Relaxed structures: F-43m CdS(110) on Fm-3m LiF(100)

2 cells of CdS(110) on 6 of LiF(100), with [001] along [011]; the film is strained by +1.5% and −4.3% in the plane and +2.2% along its normal. The learned potential PET-MAD placed the film on the substrate, for up to three pairs of terminations. DFT then relaxed up to 6 Å on each side of the interface, with the rest of the substrate held and the rest of the film rigid, and the same atoms of each slab alone.

The interface (22 Cd, 54 F, 54 Li and 22 S atoms), relaxed in r2SCAN+rVV10:
152
Lattice="5.6093 0 0 0 8.4139 0 0 0 53.76" pbc="T T F"
F 1.407 1.402 6.892
F 4.212 1.402 6.892
F 1.407 4.207 6.892
F 4.212 4.207 6.892
F 1.407 7.011 6.892
F 4.212 7.011 6.892
Li 0.002 2.803 6.974
Li 2.806 2.803 6.974
Li 0.002 5.607 6.974
Li 2.806 5.607 6.974
Li 0.002 8.412 6.974
Li 2.806 8.412 6.974
F 0.003 -0.001 8.918
F 2.807 -0.001 8.918
Li 1.407 1.404 8.908
Li 4.211 1.404 8.908
F 0.003 2.804 8.918
F 2.807 2.804 8.918
Li 1.407 4.209 8.908
Li 4.211 4.209 8.908
F 0.003 5.609 8.918
F 2.807 5.609 8.918
Li 1.407 7.013 8.908
Li 4.211 7.013 8.908
Li 0 0 10.907
Li 2.805 0 10.907
F 1.402 1.402 10.907
F 4.207 1.402 10.907
Li 0 2.805 10.907
Li 2.805 2.805 10.907
F 1.402 4.207 10.907
F 4.207 4.207 10.907
Li 0 5.609 10.907
Li 2.805 5.609 10.907
F 1.402 7.012 10.907
F 4.207 7.012 10.907
F 0 0 12.891
F 2.805 0 12.891
Li 1.402 1.402 12.891
Li 4.207 1.402 12.891
F 0 2.805 12.891
F 2.805 2.805 12.891
Li 1.402 4.207 12.891
Li 4.207 4.207 12.891
F 0 5.609 12.891
F 2.805 5.609 12.891
Li 1.402 7.012 12.891
Li 4.207 7.012 12.891
Li 0 0 14.874
Li 2.805 0 14.874
F 1.402 1.402 14.874
F 4.207 1.402 14.874
Li 0 2.805 14.874
Li 2.805 2.805 14.874
F 1.402 4.207 14.874
F 4.207 4.207 14.874
Li 0 5.609 14.874
Li 2.805 5.609 14.874
F 1.402 7.012 14.874
F 4.207 7.012 14.874
F 0 0 16.857
F 2.805 0 16.857
Li 1.402 1.402 16.857
Li 4.207 1.402 16.857
F 0 2.805 16.857
F 2.805 2.805 16.857
Li 1.402 4.207 16.857
Li 4.207 4.207 16.857
F 0 5.609 16.857
F 2.805 5.609 16.857
Li 1.402 7.012 16.857
Li 4.207 7.012 16.857
Li 0.004 0 18.845
Li 2.803 0.003 18.847
F 4.211 1.403 18.839
Li 0.004 2.804 18.845
Li 2.803 2.802 18.848
F 1.404 4.197 18.849
F 4.211 4.197 18.843
Li 2.813 5.61 18.844
Li 5.605 5.61 18.846
F 1.404 7.023 18.849
F 4.211 7.024 18.843
F 1.402 1.403 18.858
Li 4.217 1.403 20.777
Li 1.405 4.201 20.824
Li 4.214 4.2 20.85
F 2.823 5.611 20.787
F 5.607 5.611 20.804
Li 1.405 7.019 20.825
F 2.831 0.03 20.86
F 5.591 0.022 20.869
Li 1.392 1.403 20.894
F 2.83 2.777 20.857
F 5.591 2.784 20.868
Li 4.214 7.021 20.852
F 1.435 4.235 22.736
Li 2.801 5.609 22.716
F 1.436 6.985 22.739
Li 2.779 2.834 22.832
F 4.199 4.229 22.831
Li 0.033 5.609 22.751
F 4.2 6.994 22.836
Li 2.78 8.387 22.835
F 1.397 1.404 22.862
Li 0.046 2.87 22.913
Li 0.049 8.35 22.918
F 4.163 1.408 23.281
S 0.255 3.537 25.543
S 0.258 7.717 25.545
Cd 4.602 1.419 25.745
Cd 4.691 5.628 26.075
S 2.993 1.419 27.694
Cd 1.536 3.475 27.692
Cd 1.538 7.775 27.695
S 2.902 5.625 27.788
Cd 4.354 1.418 29.841
S 0.16 3.517 29.832
S 0.159 7.731 29.833
Cd 4.365 5.624 29.863
S 2.957 1.416 31.95
Cd 1.544 3.519 31.952
S 2.957 5.623 31.95
Cd 1.544 7.726 31.952
Cd 4.348 1.416 34.069
S 0.152 3.52 34.067
Cd 4.348 5.623 34.069
S 0.152 7.727 34.067
S 2.957 1.416 36.184
Cd 1.544 3.519 36.186
S 2.957 5.623 36.184
Cd 1.544 7.726 36.186
Cd 4.348 1.416 38.303
S 0.152 3.52 38.302
Cd 4.348 5.623 38.303
S 0.152 7.727 38.302
S 2.957 1.416 40.419
Cd 1.544 3.519 40.42
S 2.957 5.623 40.419
Cd 1.544 7.726 40.42
Cd 4.392 1.426 42.485
Cd 4.392 5.633 42.485
S 0.191 3.53 42.563
S 0.191 7.737 42.563
S 2.963 1.436 44.581
S 2.963 5.643 44.581
Cd 1.56 3.539 44.747
Cd 1.56 7.746 44.747
Cd 4.785 1.439 46.275
Cd 4.785 5.646 46.275
S 0.288 3.542 46.904
S 0.288 7.749 46.904

The strained slab of F-43m CdS(110) alone (22 Cd and 22 S atoms), relaxed in r2SCAN+rVV10:
44
Lattice="5.6093 0 0 0 8.4139 0 0 0 34.56" pbc="T T F"
S 0.325 3.537 6.56
S 0.324 7.744 6.561
Cd 4.823 1.435 7.189
Cd 4.824 5.641 7.19
Cd 1.601 3.534 8.72
Cd 1.601 7.74 8.72
S 3.004 1.43 8.885
S 3.005 5.637 8.885
S 0.233 3.524 10.904
S 0.232 7.731 10.904
Cd 4.434 1.42 10.981
Cd 4.434 5.627 10.981
S 2.997 1.411 13.046
Cd 1.584 3.514 13.047
S 2.997 5.618 13.046
Cd 1.584 7.721 13.047
Cd 4.389 1.41 15.164
S 0.192 3.514 15.163
Cd 4.389 5.617 15.164
S 0.192 7.721 15.163
S 2.997 1.411 17.28
Cd 1.584 3.514 17.282
S 2.997 5.618 17.28
Cd 1.584 7.721 17.282
Cd 4.389 1.41 19.399
S 0.192 3.514 19.397
Cd 4.389 5.617 19.399
S 0.192 7.721 19.397
S 2.997 1.411 21.514
Cd 1.584 3.514 21.516
S 2.997 5.618 21.514
Cd 1.584 7.721 21.516
Cd 4.432 1.42 23.58
Cd 4.432 5.627 23.58
S 0.231 3.524 23.659
S 0.231 7.731 23.659
S 3.003 1.431 25.677
S 3.003 5.638 25.677
Cd 1.601 3.534 25.842
Cd 1.601 7.741 25.842
Cd 4.826 1.434 27.37
Cd 4.826 5.641 27.37
S 0.328 3.536 28
S 0.328 7.743 28
